Relaxed surfaces of Hf10MnSb5 (I422)

Miller indices refer to the conventional cell with roughly a = 11.0 Å, c = 5.6 Å. A slab's termination, or an adsorbate's site, needn't be the most stable one. Unless it was free, the lattice is the bulk crystal's, which may come from another functional.

A (100) slab (20 Hf, 2 Mn and 10 Sb atoms), relaxed in r2SCAN:
32
Lattice="5.5573 0 0 0 11.001 0 0 0 25.2979" pbc="T T F"
Hf 4.202 0.718 7.805
Hf 1.355 10.283 7.805
Sb 4.176 3.577 8.043
Sb 1.381 7.424 8.043
Hf 1.342 2.278 8.929
Hf 4.216 8.723 8.929
Hf 0 5.501 9.841
Hf 2.779 5.501 9.801
Mn 0 0 10.027
Sb 2.779 0 10.136
Hf 4.273 2.355 10.798
Hf 1.285 8.646 10.798
Sb 1.431 3.646 11.582
Sb 4.126 7.355 11.582
Hf 1.322 0.83 12.451
Hf 4.235 10.171 12.451
Hf 4.1 4.671 12.848
Hf 1.457 6.33 12.848
Sb 4.209 1.854 13.717
Sb 1.348 9.147 13.717
Hf 1.494 3.145 14.501
Hf 4.064 7.856 14.501
Sb 0 5.501 15.163
Mn 2.779 5.501 15.272
Hf 0 0 15.498
Hf 2.779 0 15.458
Hf 4.12 3.223 16.37
Hf 1.437 7.778 16.37
Sb 1.397 1.923 17.256
Sb 4.16 9.078 17.256
Hf 1.424 4.782 17.494
Hf 4.133 6.219 17.494

A (110) slab (40 Hf, 4 Mn and 20 Sb atoms), relaxed in r2SCAN:
64
Lattice="5.5573 0 0 0 15.5578 0 0 0 30.5578" pbc="T T F"
Sb 4.157 9.079 7.457
Sb 4.179 14.258 7.457
Hf 2.809 11.671 7.795
Hf 5.527 11.665 7.794
Hf 1.309 8.871 9.03
Hf 1.469 14.466 9.03
Hf 4.149 0.95 9.219
Hf 4.187 6.829 9.219
Sb 4.168 3.889 9.703
Sb 1.389 11.669 10.218
Hf 1.496 2.154 10.288
Hf 1.283 5.625 10.288
Hf 4.229 10.095 10.33
Hf 4.107 13.242 10.33
Mn 5.554 7.808 11.394
Sb 2.746 7.852 11.43
Sb 0.033 15.485 11.43
Mn 2.782 15.529 11.394
Hf 4.143 2.304 12.35
Hf 4.194 5.475 12.349
Sb 1.389 3.889 12.633
Hf 1.331 10.074 12.609
Hf 1.448 13.263 12.609
Sb 4.168 11.668 12.806
Hf 1.463 1.087 13.665
Hf 1.316 6.691 13.665
Hf 4.207 8.906 13.713
Hf 4.129 14.431 13.713
Sb 4.197 1.341 15.189
Hf 0.001 3.902 15.188
Hf 2.777 3.877 15.188
Sb 4.139 6.438 15.188
Sb 1.36 9.12 15.369
Hf 2.78 11.656 15.37
Hf 5.556 11.681 15.37
Sb 1.419 14.216 15.37
Hf 1.35 1.127 16.844
Hf 1.428 6.652 16.844
Hf 4.094 8.866 16.893
Hf 4.242 14.47 16.893
Sb 1.389 3.89 17.752
Hf 4.227 2.295 17.949
Hf 4.109 5.485 17.949
Sb 4.168 11.668 17.925
Hf 1.415 10.083 18.208
Hf 1.364 13.254 18.209
Sb 2.811 0.073 19.128
Sb 5.525 7.706 19.128
Mn 0.003 0.029 19.164
Mn 2.775 7.75 19.164
Hf 1.328 2.316 20.228
Hf 1.451 5.463 20.228
Sb 4.168 3.89 20.339
Hf 4.061 9.933 20.269
Hf 4.274 13.404 20.269
Sb 1.389 11.668 20.854
Hf 1.408 8.729 21.339
Hf 1.37 14.608 21.339
Hf 4.248 1.092 21.527
Hf 4.088 6.687 21.528
Hf 0.03 3.886 22.763
Hf 2.748 3.892 22.763
Sb 1.4 1.3 23.101
Sb 1.379 6.479 23.101

A (101) slab (60 Hf, 6 Mn and 30 Sb atoms), relaxed in r2SCAN:
96
Lattice="11.001 0 0 0 12.325 0 0 0 29.8809" pbc="T T F"
Sb 0.023 1.217 7.468
Hf 6.02 0.608 7.715
Sb 7.218 3.493 7.952
Sb 1.843 9.673 7.968
Hf 10.09 3.858 8.056
Hf 4.703 10.122 8.101
Hf 2.166 2.792 8.652
Hf 7.502 8.934 8.655
Hf 8.667 1.146 9.208
Hf 3.179 7.406 9.308
Sb 9.188 6.497 9.412
Sb 3.667 0.312 9.56
Hf 0.8 11.971 9.78
Hf 5.507 2.423 9.937
Hf 6.31 5.987 9.856
Hf 0.165 8.478 9.874
Mn 0.035 2.47 10.036
Mn 5.448 8.564 9.965
Hf 0.816 5.274 10.193
Hf 6.355 11.459 10.215
Sb 9.21 10.804 10.343
Sb 3.688 4.735 10.404
Hf 8.602 3.898 10.792
Hf 3.072 10.04 10.84
Hf 2.412 2.368 11.599
Hf 7.874 8.536 11.6
Sb 7.316 1.552 12.062
Sb 1.833 7.687 12.084
Hf 10.171 0.92 12.218
Hf 4.679 7.096 12.307
Hf 0.017 9.895 12.405
Hf 5.487 3.743 12.454
Sb 10.986 3.73 12.488
Sb 5.467 9.889 12.476
Hf 10.172 6.549 12.613
Hf 4.663 0.402 12.666
Sb 7.317 5.966 12.852
Sb 1.809 12.133 12.874
Hf 7.893 11.299 13.347
Hf 2.405 5.139 13.379
Hf 8.579 3.652 14.115
Hf 3.091 9.828 14.159
Sb 3.699 2.777 14.532
Sb 9.199 8.931 14.473
Hf 0.841 2.246 14.841
Hf 6.337 8.418 14.835
Mn 10.998 5.003 14.935
Hf 0.004 11.158 14.932
Mn 5.497 11.181 14.949
Hf 6.341 1.613 15.043
Hf 5.505 5.025 14.952
Hf 0.836 7.765 15.049
Sb 9.2 1.082 15.351
Sb 3.698 7.253 15.41
Hf 8.591 6.355 15.725
Hf 3.078 0.207 15.769
Hf 2.393 4.885 16.537
Hf 7.906 11.045 16.504
Sb 7.31 4.051 17.01
Sb 1.817 10.218 17.032
Hf 10.164 3.457 17.217
Hf 4.671 9.635 17.271
Sb 5.486 0.129 17.395
Hf 10.988 0.116 17.429
Sb 10.967 6.294 17.408
Hf 5.518 6.288 17.479
Hf 10.18 9.087 17.577
Hf 4.671 2.94 17.666
Sb 1.816 2.307 17.822
Sb 7.333 8.497 17.799
Hf 7.913 1.491 18.285
Hf 2.374 7.648 18.284
Hf 8.572 6.144 19.043
Hf 3.103 12.286 19.093
Sb 3.709 5.381 19.541
Sb 9.188 11.448 19.478
Hf 0.854 4.726 19.669
Hf 6.316 10.911 19.691
Mn 5.536 1.389 19.848
Hf 0.004 1.436 19.946
Mn 10.948 7.62 19.919
Hf 5.666 7.706 20.01
Hf 0.809 10.197 20.028
Hf 6.3 4.213 20.105
Sb 9.167 3.548 20.323
Sb 3.688 9.687 20.472
Hf 8.678 8.778 20.576
Hf 3.168 2.713 20.676
Hf 7.668 1.068 21.232
Hf 2.001 7.251 21.229
Hf 4.589 0.001 21.828
Hf 10.203 6.062 21.783
Sb 1.717 0.367 21.93
Sb 7.343 6.511 21.918
Hf 0.519 3.251 22.168
Sb 5.526 2.641 22.416

A (211) slab (60 Hf, 6 Mn and 30 Sb atoms), relaxed in r2SCAN with the first 38 atoms held:
96
Lattice="12.325 0 0 -5.0115 14.8135 0 0 0 25.7506" pbc="T T F"
Hf 8.469 2.089 10.846
Hf -0.2 9.496 10.846
Hf -0.969 4.226 10.883
Hf 2.688 11.633 10.883
Hf 5.777 4.497 11.184
Hf -2.891 11.904 11.184
Hf -2.266 7.188 11.67
Hf 1.391 14.595 11.67
Hf 4.568 7.342 11.84
Hf -4.1 14.748 11.84
Hf 3.799 2.072 11.877
Hf 7.456 9.479 11.877
Hf 1.151 6.644 12.315
Mn 7.313 6.644 12.315
Mn -1.355 14.051 12.315
Hf 4.808 14.051 12.315
Sb 10.804 1.953 12.632
Sb 2.136 9.36 12.632
Hf 1.009 3.287 13.224
Sb 3.389 5.018 13.208
Hf 4.666 10.693 13.224
Sb 7.046 12.425 13.208
Sb 6.329 2.524 13.264
Hf 8.664 4.314 13.313
Sb -2.34 9.931 13.264
Hf -0.004 11.721 13.313
Sb -1.087 5.588 13.841
Sb 2.57 12.995 13.841
Sb 2.404 0.898 14.157
Hf 8.566 0.898 14.157
Hf -0.102 8.305 14.157
Sb 6.061 8.305 14.157
Hf 5.963 5.411 14.53
Hf -2.705 12.818 14.53
Hf 5.193 0.141 14.567
Hf 8.85 7.548 14.567
Hf 11.939 0.412 14.867
Hf 3.271 7.819 14.867
Hf 9.091 1.535 7.642
Hf 0.422 8.941 7.642
Sb 6.114 1.264 7.787
Sb -2.554 8.671 7.787
Hf -0.384 3.426 8.024
Hf 3.273 10.833 8.024
Hf 7.225 3.997 8.327
Hf 9.915 5.815 8.282
Hf -1.443 11.404 8.327
Hf 1.246 13.222 8.282
Sb 4.67 5.969 8.864
Sb -3.998 13.375 8.864
Mn 9.797 3.303 8.983
Mn 1.129 10.71 8.983
Hf 4.317 2.972 9.104
Hf 7.974 10.379 9.104
Sb 0.165 6.578 9.469
Sb 3.822 13.985 9.469
Hf 7.263 7.331 9.56
Hf -1.406 14.738 9.56
Hf 11.218 0.854 9.677
Hf 2.55 8.261 9.677
Sb 1.502 2.258 10.025
Sb 5.159 9.665 10.025
Hf 2.459 4.946 10.438
Hf 6.116 12.352 10.438
Sb 8.55 4.997 10.604
Sb -0.118 12.404 10.604
Hf 3.978 3.081 15.307
Hf 7.635 10.488 15.307
Hf 1.295 5.433 15.496
Hf 4.952 12.84 15.496
Hf 10.743 3.297 15.624
Hf 2.074 10.704 15.624
Mn 1.183 2.626 15.92
Mn 4.84 10.033 15.92
Hf 7.316 2.536 15.968
Hf -1.353 9.943 15.968
Sb 8.321 5.197 16.387
Sb -0.347 12.604 16.387
Hf -1.469 6.622 16.704
Hf 2.187 14.029 16.704
Hf 2.595 0.155 16.904
Sb 9.571 0.886 16.939
Hf 6.251 7.561 16.904
Sb 0.902 8.293 16.939
Sb 3.721 5.95 17.082
Sb 7.377 13.357 17.082
Sb 5.154 1.421 17.596
Hf 5.806 4.275 17.587
Sb 8.811 8.828 17.596
Hf -2.862 11.682 17.587
Hf -0.016 1.516 17.809
Hf 3.64 8.922 17.809
Hf 2.677 3.181 17.926
Sb -0.05 4.401 17.946
Hf 6.333 10.588 17.926
Sb 3.606 11.808 17.946

A (001) slab (40 Hf, 4 Mn and 20 Sb atoms, net moment 3.4 μB), relaxed in r2SCAN with the first 28 atoms held:
64
Lattice="11.001 0 0 0 11.001 0 0 0 26.1146" pbc="T T F"
Hf 4.664 3.102 11.619
Hf 7.899 4.664 11.619
Hf 3.102 6.337 11.619
Hf 6.337 7.899 11.619
Hf 2.399 0.836 11.717
Sb 7.306 1.805 11.668
Hf 10.165 2.399 11.717
Sb 1.805 3.695 11.668
Sb 9.196 7.306 11.668
Hf 0.836 8.602 11.717
Sb 3.695 9.196 11.668
Hf 8.602 10.165 11.717
Mn 0 0 13.057
Hf 5.501 0 13.057
Hf 0 5.501 13.057
Sb 5.501 5.501 13.057
Hf 8.602 0.836 14.398
Sb 3.695 1.805 14.447
Hf 0.836 2.399 14.398
Sb 9.196 3.695 14.447
Sb 1.805 7.306 14.447
Hf 10.165 8.602 14.398
Sb 7.306 9.196 14.447
Hf 2.399 10.165 14.398
Hf 6.337 3.102 14.496
Hf 3.102 4.664 14.496
Hf 7.899 6.337 14.496
Hf 4.664 7.899 14.496
Hf 5.501 0 7.568
Hf 0 5.501 7.568
Sb 3.627 1.889 8.698
Sb 9.112 3.627 8.698
Sb 1.889 7.374 8.698
Sb 7.374 9.112 8.698
Hf 8.37 0.821 9.032
Hf 0.821 2.631 9.032
Hf 10.18 8.37 9.032
Hf 2.631 10.18 9.032
Hf 6.265 3.08 9.078
Hf 3.08 4.736 9.078
Hf 7.921 6.265 9.078
Hf 4.736 7.921 9.078
Sb 0 0 10.073
Hf 5.501 0 10.235
Hf 0 5.501 10.235
Mn 5.501 5.501 10.235
Sb 0 0 15.759
Mn 5.501 5.501 15.824
Hf 5.501 0 16.069
Hf 0 5.501 16.069
Hf 2.381 0.799 17.089
Hf 10.202 2.381 17.089
Hf 4.698 3.154 17.065
Hf 7.847 4.698 17.065
Hf 3.154 6.303 17.065
Hf 6.303 7.847 17.065
Hf 0.799 8.62 17.089
Hf 8.62 10.202 17.089
Sb 7.326 1.817 17.31
Sb 1.817 3.675 17.31
Sb 9.184 7.326 17.31
Sb 3.675 9.184 17.31
Sb 5.501 5.501 18.614
Mn 0 0 18.672
